Relaxed surfaces of AgAu2 (P-3m1)

Miller indices refer to the conventional cell with roughly a = 2.9 Å, c = 7.1 Å. A slab's termination, or an adsorbate's site, needn't be the most stable one. Unless it was free, the lattice is the bulk crystal's, which may come from another functional.

A (0001) slab (2 Ag and 4 Au atoms), relaxed in r2SCAN:
6
Lattice="2.9018 0 0 -1.4509 2.5131 0 0 0 26.2907" pbc="T T F"
Au 1.451 0.838 7.219
Ag 0 0 9.566
Au 0 1.675 11.918
Au 1.451 0.838 14.372
Ag 0 0 16.724
Au 0 1.675 19.072

A (01-11) slab (7 Ag and 14 Au atoms), relaxed in r2SCAN:
21
Lattice="2.9018 0 0 -1.4509 7.5977 0 0 0 28.6492" pbc="T T F"
Ag 0 0.009 7.128
Au 1.451 2.534 7.229
Au 0 5.081 7.247
Ag 1.451 0.844 9.541
Au 0 3.357 9.641
Au 1.451 5.96 9.591
Ag 0 1.663 11.943
Au 0 6.77 11.939
Au 1.451 4.178 11.985
Ag 1.451 2.494 14.325
Au 0 5 14.345
Au 1.451 7.585 14.305
Au 1.451 0.809 16.664
Ag 0 3.325 16.707
Au 1.451 5.815 16.711
Au 0 1.63 19.009
Ag 1.451 4.144 19.108
Au 0 6.625 19.059
Au 1.451 2.454 21.421
Au 1.451 7.504 21.402
Ag 0 4.978 21.521

A (01-12) slab (8 Ag and 16 Au atoms), relaxed in r2SCAN:
24
Lattice="2.9018 0 0 0 8.7562 0 0 0 30.1425" pbc="T T F"
Au 1.451 2.286 7.343
Ag 0 8.666 7.804
Au 1.451 6.365 8.565
Au 0 3.955 9.143
Ag 1.451 1.457 9.961
Au 0 7.815 10.624
Au 1.451 5.289 11.309
Ag 0 2.906 11.961
Au 1.451 0.495 12.668
Au 0 6.737 13.362
Ag 1.451 4.327 14.044
Au 0 1.926 14.72
Au 1.451 8.172 15.423
Ag 0 5.771 16.098
Au 1.451 3.36 16.78
Au 0 0.846 17.474
Ag 1.451 7.191 18.182
Au 0 4.809 18.834
Au 1.451 2.282 19.518
Ag 0 8.641 20.181
Au 1.451 6.142 20.999
Au 0 3.732 21.577
Ag 1.451 1.431 22.338
Au 0 7.812 22.799

A (10-10) slab (6 Ag and 12 Au atoms), relaxed in r2SCAN:
18
Lattice="2.9018 0 0 0 7.17 0 0 0 28.6406" pbc="T T F"
Au 0 4.877 7.421
Ag 1.451 0.078 7.927
Au 0 2.344 8.788
Au 1.451 4.734 9.817
Ag 0 7.157 10.481
Au 1.451 2.314 11.396
Au 0 4.807 12.256
Ag 1.451 7.167 13.045
Au 0 2.349 13.903
Au 1.451 4.821 14.738
Ag 0 0.003 15.596
Au 1.451 2.363 16.384
Au 0 4.856 17.245
Ag 1.451 0.013 18.159
Au 0 2.436 18.823
Au 1.451 4.826 19.852
Ag 0 7.092 20.714
Au 1.451 2.293 21.219
